Relaxed structures: amorphous Zr62Si38 oxide

A learned potential made each cell by melting and quenching, and DFT then relaxed it at 0 K.

A cell of the glass, with its volume free (O68Si13Zr21), relaxed in r2SCAN+rVV10:
102
Lattice="11.139 0 0 0 11.139 0 0 0 11.139" pbc="T T T"
O 3.847 5.209 0.051
O 1.302 4.167 0.349
Si 8.688 9.092 0.415
O 9.239 4.21 0.64
Si 2.453 5.137 0.92
O 1.539 0.844 1.038
O 10.109 9.6 1.008
Zr 7.896 5.777 1.135
Zr 5.083 3.836 1.213
O 1.912 6.622 1.216
O 4.035 8.241 1.34
O 6.148 6.805 1.527
O 7.528 9.242 1.486
O 10.667 2.287 1.679
O 1.475 9.152 1.709
Zr 8.533 2.529 1.836
O 6.995 4.023 1.929
Si 2.535 7.947 1.925
O 7.241 1.127 2.064
Si 11.136 9.569 2.239
Si 0.683 1.302 2.321
O 4.682 2.281 2.292
O 3.117 4.458 2.255
Zr 5.891 8.618 2.54
O 8.758 6.584 2.763
O 5.112 10.388 2.915
O 0.056 11.053 2.923
O 10.552 8.482 3.286
Zr 5.768 0.993 3.368
O 1.507 2.139 3.388
O 2.583 7.63 3.497
O 8.86 2.743 3.781
Si 9.281 7.655 3.829
Zr 2.333 3.818 4.127
O 5.142 7.674 4.117
O 7.958 8.667 4.15
O 7.346 0.127 4.673
O 4.2 4.076 4.743
Si 3.655 7.913 4.683
O 1.073 5.189 4.798
Si 7.969 3.137 5.043
O 6.448 2.507 5.087
O 3.539 9.456 5.178
Si 8.102 9.932 5.183
O 7.971 4.687 5.327
O 9.687 7.061 5.291
O 9.633 10.229 5.508
O 0.902 8.618 5.635
O 4.869 0.793 5.689
O 3.129 6.85 5.813
O 2.452 2.623 5.908
Zr 0.711 6.697 6.012
O 8.544 2.192 6.338
Zr 4.464 2.976 6.319
Zr 6.719 0.801 6.644
Zr 8.055 6.232 6.596
O 6.359 7.156 6.569
O 7.318 9.828 6.621
Zr 0.052 9.978 6.692
Zr 3.799 10.493 6.792
O 1.847 10.917 7.127
O 10.839 1.082 7.183
O 10.262 5.773 7.347
Si 9.48 1.815 7.607
Zr 1.64 1.911 7.637
O 4.326 4.567 7.645
O 4.231 8.665 7.641
O 6.043 2.439 7.848
O 0.995 3.875 7.763
Zr 3.68 6.62 7.764
O 1.619 6.817 7.901
O 3.578 1.576 7.973
O 5.56 10.862 8.038
O 7.707 4.897 8.083
Zr 6.363 8.552 8.124
Si 10.746 4.492 8.222
O 8.281 7.672 8.229
O 10.894 8.675 8.18
O 8.486 0.798 8.41
O 9.816 3.129 8.497
O 5.446 6.51 8.84
Zr 6.033 4.483 8.948
Zr 9.897 7.123 9.313
Zr 5.075 1.259 9.522
Zr 1.564 8.429 9.452
O 10.601 5.103 9.717
O 1.122 1.805 9.772
O 3.263 7.448 9.787
O 1.526 10.337 10.003
Si 8.295 0.499 10.078
O 6.047 8.646 10.105
O 8.641 10.049 10.21
O 6.75 0.683 10.384
O 5.324 3.072 10.452
O 0.228 7.639 10.521
Si 1.928 0.62 10.642
O 3.534 0.722 10.579
O 6.535 5.366 10.747
Zr 5.078 7.1 10.836
O 9.197 1.594 10.861
Zr 10.799 3.241 10.91
O 8.746 7.49 11.046

A cell of the glass, with its volume free (O68Si13Zr21), relaxed in r2SCAN+rVV10:
102
Lattice="10.8117 0 0 0 10.8117 0 0 0 10.8117" pbc="T T T"
O 7.384 7.066 0.133
O 5.09 0.767 0.209
O 0.527 3.502 0.54
Zr 4.085 4.279 0.5
Si 8.394 5.801 0.469
O 1.665 7.052 0.547
O 5.824 3.344 0.624
Si 10.247 0.108 0.775
O 9.776 6.599 0.827
Si 3.621 0.923 0.853
O 0.384 9.566 0.875
O 4.119 8.253 1.08
O 6.663 9.713 1.193
O 3.3 2.455 1.342
Zr 6.991 0.976 1.526
Zr 8.278 8.528 1.524
O 8.861 10.652 1.599
O 0.369 1.105 1.671
O 4.7 5.819 1.681
O 7.868 5.132 1.849
O 2.461 4.746 1.958
O 3.439 10.616 2.043
Zr 2.68 6.779 2.218
Zr 1.386 3.041 2.274
O 8.159 2.193 2.646
Zr 5.216 9.233 2.629
Zr 1.418 10.349 2.627
O 6.727 7.71 2.748
Zr 6.303 5.681 2.901
O 1.275 8.318 3.006
O 5.886 0.331 3.131
O 9.282 7.896 3.355
O 10.584 3.422 3.544
O 3.73 8.13 3.545
O 1.909 1.317 3.574
O 0.499 6.118 3.707
Si 9.07 2.75 3.825
O 5.444 4.053 3.837
Si 0.029 7.677 3.85
O 10.68 10.272 3.891
O 2.841 3.368 4.43
O 3.629 5.872 4.46
O 8.436 4.064 4.565
Si 4.102 4.35 4.764
O 5.773 8.912 4.804
O 8.136 10.09 4.811
O 9.489 1.599 4.926
Si 2.688 1.777 4.939
O 6.467 6.295 5.003
Si 9.599 10.778 4.976
O 4.067 1.012 5.154
Zr 10.535 4.936 5.208
Zr 7.829 7.93 5.192
Zr 5.979 0.327 5.272
Zr 4.279 7.607 5.425
O 10.765 8.076 5.425
O 6.871 2.041 5.587
Zr 6.727 3.936 5.867
O 1.634 1.733 6.133
O 9.153 6.069 6.106
O 4.727 4.059 6.222
O 2.743 8.685 6.168
O 10.311 10.582 6.445
O 1.335 5.489 6.456
O 10.247 3.719 6.828
Zr 0.957 9.03 6.886
O 7.971 8.43 7.002
O 5.76 10.267 7.001
Zr 0.005 1.771 7.302
O 4.028 6.356 7.314
O 7.47 4.29 7.704
Zr 9.243 5.234 8.036
O 8.916 1.803 8.121
Zr 2.083 5.906 8.142
O 6.452 6.764 8.333
O 3.577 0.545 8.384
O 6.024 2.071 8.436
O 1.079 7.638 8.41
O 1.081 10.525 8.36
Si 5.033 6.15 8.615
Zr 5.49 0.208 8.762
O 0.903 2.501 8.898
O 9.351 7.058 8.859
Zr 7.643 8.305 9.012
O 7.631 10.44 9.047
O 0.298 5.078 9.133
Si 2.422 10.692 9.243
Si 8.584 0.89 9.375
O 5.142 4.702 9.361
Zr 6.781 3.412 9.579
O 5.494 8.987 9.616
O 2.567 4.377 9.749
O 3.987 6.83 9.719
O 2.865 9.182 9.724
Si 1.027 3.769 9.861
O 10.006 0.572 10.084
O 8.452 4.717 10.066
Si 4.152 8.365 10.283
Zr 0.059 7.743 10.354
O 7.768 1.749 10.522
O 9.117 8.884 10.487
O 2.355 0.681 10.656

A cell of the glass, with its volume free (O68Si13Zr21), relaxed in r2SCAN+rVV10:
102
Lattice="10.8963 0 0 0 10.8963 0 0 0 10.8963" pbc="T T T"
O 3.325 5.125 0.011
Zr 1.309 0.377 0.091
Zr 7.586 3.307 0.264
Si 10.393 5.417 0.297
O 6.144 5.941 0.334
O 2.913 7.782 0.398
Zr 7.224 8.014 0.522
O 7.703 10.134 0.632
O 5.399 8.473 0.706
Si 1.407 3.173 0.874
O 9.262 7.953 0.975
O 9.064 4.875 1.142
Si 4.762 1.098 1.175
O 0.508 6.242 1.243
O 2.692 10.514 1.216
O 8.764 1.683 1.366
O 0.612 1.864 1.533
O 6.228 1.899 1.548
Zr 2.419 6.025 1.628
Si 6.044 5.601 1.924
Zr 3.899 9.021 1.872
O 2.099 4.02 1.984
O 3.832 2.044 2.107
O 5.232 10.676 2.069
O 6.844 4.187 2.246
Zr 7.322 0.246 2.398
O 7.104 6.681 2.53
Si 9.411 8.414 2.514
O 4.63 5.344 2.688
O 10.427 9.679 2.696
O 2.873 7.639 2.885
O 7.898 9.019 2.988
Zr 10.077 2.066 3.093
O 10.682 4.251 3.201
Zr 5.176 2.977 3.287
Zr 8.736 5.218 3.278
O 9.854 7.158 3.455
O 5.092 8.229 3.659
O 8.578 0.867 3.831
O 2.025 5.679 3.823
O 6.14 1.331 4.128
O 8.73 3.356 4.139
Si 10.775 10.087 4.249
O 0.195 0.766 4.258
Si 0.852 4.732 4.345
Zr 3.747 6.635 4.504
Zr 6.73 8.025 4.653
O 1.124 9.18 4.72
O 6.23 3.757 4.867
O 8.13 6.291 4.938
O 1.488 3.383 4.965
O 3.599 10.167 4.961
O 3.893 2.231 5.11
O 9.574 9.349 5.148
Zr 7.732 2.16 5.492
O 0.012 5.588 5.464
O 5.574 6.515 5.504
Si 2.448 9.259 5.638
O 6.636 9.963 5.616
Zr 5.014 0.466 5.702
O 3.71 4.699 5.75
Zr 9.795 7.158 5.787
Si 2.852 3.271 5.86
O 2.931 7.749 5.88
Zr 5.753 4.741 6.507
O 8.926 0.965 6.553
O 7.586 7.982 6.8
O 6.255 1.622 6.928
O 7.812 3.781 6.929
Zr 8.531 9.982 6.855
O 2.053 9.947 7.038
O 2.331 2.879 7.34
O 10.071 8.376 7.452
O 8.897 5.976 7.594
O 4.199 0.496 7.706
O 10.396 3.733 7.861
Si 8.914 4.336 8.016
O 4.845 3.797 8.112
O 6.332 5.975 8.144
Si 7.61 6.939 8.06
Si 2.896 10.581 8.258
Zr 0.936 2.709 8.815
O 8.714 10.026 8.839
Zr 5.536 1.971 8.921
O 3.82 6.894 8.918
O 1.79 0.622 8.972
O 1.294 7.968 9.27
O 3.389 9.472 9.321
O 8.373 4.17 9.527
O 7.839 7.67 9.484
Zr 10.273 8.253 9.511
Zr 4.777 5.271 9.684
Si 2.864 7.951 9.663
O 10.495 1.582 9.804
O 7.404 1.651 9.759
O 10.117 6.284 9.888
Zr 8.945 0.408 10.313
O 5.76 3.486 10.4
O 4.648 0.969 10.475
O 2.165 2.414 10.555
O 10.675 9.995 10.691
O 0.357 4.038 10.768

A cell of the glass, with its volume free (O68Si13Zr21), relaxed in r2SCAN+rVV10:
102
Lattice="10.8756 0 0 0 10.8756 0 0 0 10.8756" pbc="T T T"
Zr 7.832 3.169 0.097
O 8.004 10.049 0.115
O 9.745 2.429 0.249
O 3.97 0.685 0.36
Zr 3.486 2.674 0.394
O 4.19 4.878 0.498
O 1.52 2.82 0.576
O 6.942 7.401 0.555
O 10.136 8.769 0.556
O 5.908 2.513 0.782
Si 5.701 8.285 0.861
Zr 9.817 0.05 0.967
Zr 5.938 0.419 1.046
Si 0.794 8.682 1.11
Si 0.086 2.819 1.318
O 4.446 7.359 1.302
Si 4.256 5.827 1.85
O 0.88 10.165 1.768
O 7.984 1.043 1.85
O 7.701 4.004 1.906
O 10.592 4.143 2.146
O 9.009 6.675 2.052
O 0.886 7.414 2.12
O 6.048 9.374 2.103
O 10.815 1.463 2.236
O 3.759 2.974 2.321
O 2.778 5.71 2.473
O 5.284 1.046 2.855
Zr 6.009 3.219 2.909
O 5.364 5.341 2.9
O 9.342 10.212 2.882
Zr 9.041 4.92 3.148
Si 1.948 6.855 3.224
Si 8.248 0.717 3.502
O 2.946 8.057 3.581
Zr 9.167 8.18 3.591
Si 6.328 9.278 3.736
Zr 0.448 0.119 3.89
O 2.636 10.656 3.882
Zr 3.585 1.727 4.032
O 7.441 2.124 4.044
O 7.135 7.914 3.956
O 0.289 8.895 4.21
O 7.232 10.51 4.174
O 1.515 2.038 4.373
O 4.922 9.445 4.417
O 7.363 4.647 4.538
O 9.611 6.436 4.489
Si 3.338 9.327 4.478
O 9.502 1.06 4.563
O 4.879 3.411 4.582
O 1.41 6.169 4.587
O 9.796 3.809 4.953
Zr 5.559 5.26 5.375
O 9.001 8.895 5.604
O 3.922 1.436 5.932
Zr 8.378 2.47 5.893
Zr 0.664 2.981 5.943
O 0.556 10.705 6.042
Si 1.715 5.705 6.129
O 3.072 9.096 6.052
O 2.668 4.382 6.168
O 4.279 6.755 6.196
Zr 0.11 8.652 6.238
Zr 9.244 5.525 6.261
O 7.141 6.284 6.571
O 0.358 4.93 6.686
O 10.104 1.959 6.993
O 1.615 7.084 6.976
Si 4.185 8.219 6.963
O 5.72 8.751 7.025
O 7.078 1.598 7.123
O 5.406 4.198 7.066
Zr 7.675 8.269 7.142
O 9.79 7.204 7.198
Zr 3.76 2.811 7.305
O 8.328 4.078 7.289
O 1.751 2.157 7.444
Zr 0.497 0.512 8.015
O 0.523 9.267 8.178
O 8.114 9.929 8.156
Si 6.371 1.864 8.525
Zr 6.915 5.278 8.471
O 3.503 8.557 8.454
O 4.82 1.476 8.56
O 7.806 7.171 8.914
Zr 1.21 7.432 9.03
O 6.638 3.324 9.223
O 5.183 5.946 9.198
O 2.019 0.385 9.335
O 3.582 3.688 9.338
Si 8.306 10.661 9.524
O 9.869 0.291 9.629
O 2.542 6.082 9.579
O 7.228 1.058 9.724
Si 3.872 5.244 9.766
Zr 3.316 9.973 9.913
O 10.62 6.632 9.951
O 8.177 5.016 10.281
O 5.25 9.47 10.709
Zr 8.801 6.949 10.781
O 1.9 8.646 10.757

A cell of the glass, with its volume free (O68Si13Zr21), relaxed in r2SCAN+rVV10:
102
Lattice="11.0325 0 0 0 11.0325 0 0 0 11.0325" pbc="T T T"
O 6.804 0.986 0.054
O 8.899 2.226 0.141
O 4.25 1.458 0.259
O 10.607 5.507 0.335
Zr 6.537 5.616 0.273
O 10.824 9.262 0.636
O 5.328 9.77 0.657
O 1.589 2.797 0.935
Si 8.136 1.069 0.998
Zr 10.458 3.618 1.001
Zr 2.729 6.525 0.952
Zr 10.219 7.405 0.968
O 10.936 1.044 1.218
O 4.839 6.79 1.209
Zr 5.657 2.406 1.344
O 8.024 6.89 1.317
O 4.086 3.815 1.413
O 8.831 10.722 1.425
O 2.241 11.01 1.434
Si 10.457 10.524 1.529
Si 1.457 1.376 1.687
O 0.927 7.018 2.034
O 8.879 4.064 2.217
Zr 5.005 8.655 2.158
O 7.457 1.661 2.378
O 6.31 4.395 2.358
O 3 8.517 2.598
O 0.372 4.079 2.756
O 2.97 5.676 2.939
Si 7.951 7.374 2.905
O 0.023 10.268 3.026
O 9.422 8.077 3.059
Si 7.72 4.511 3.217
O 6.697 8.313 3.201
O 4.517 10.479 3.248
O 1.613 1.471 3.293
O 4.859 2.129 3.319
Zr 4.237 4.25 3.435
Zr 2.294 10.406 3.364
O 7.933 6.018 3.804
Zr 2.01 7.177 3.959
Si 4.884 0.719 4.17
Zr 8.031 1.471 4.479
O 10.176 2.147 4.534
Zr 0.572 3.519 4.53
O 7.582 3.589 4.552
O 1.325 9.005 4.627
O 2.79 3.387 4.724
O 5.294 5.333 4.716
Zr 10.276 9.248 4.716
O 9.044 10.831 4.836
O 3.439 0.684 5.008
O 6.239 0.673 4.988
O 3.699 7.425 5.001
O 1.064 5.791 5.212
Si 2.844 2.069 5.71
Si 4.622 6.362 5.792
O 10.009 4.706 5.87
O 10.176 7.536 5.931
O 1.29 1.789 5.993
Si 10.842 6.08 6.236
O 8.498 2.083 6.349
Zr 10.367 1.045 6.4
Zr 8.092 4.138 6.604
O 5.771 7.128 6.642
O 10.728 10.097 6.592
O 3.705 5.402 6.715
O 3.998 2.356 6.781
O 8.254 9.076 7.479
O 6.336 3.609 7.625
O 8.304 6.027 7.706
O 1.278 3.859 7.753
O 0.246 6.265 7.822
Si 4.906 2.902 7.987
Zr 6.962 7.511 8.107
O 10.78 1.615 8.199
Zr 10.407 8.661 8.234
O 8.898 3.595 8.348
Zr 2.533 5.43 8.271
O 7.917 0.812 8.535
O 3.008 7.352 8.454
Si 8.045 10.248 8.677
Si 0.746 2.717 8.798
O 1.136 9.103 8.847
O 5.428 1.669 8.906
O 3.998 3.924 8.879
O 6.619 9.635 9.22
O 3.655 9.874 9.221
Si 2.601 8.644 9.342
Zr 9.76 5.323 9.35
O 9.47 10.002 9.399
O 2.04 2.023 9.468
Zr 7.514 2.568 9.454
O 6.199 6.674 9.724
O 9.769 7.356 9.834
O 10.961 3.606 9.926
Zr 5.096 10.867 10.074
O 8.21 4.849 10.466
O 2.506 5.203 10.462
Zr 3.182 3.139 10.668
O 6.102 3.596 10.769
O 2.528 8.11 10.879
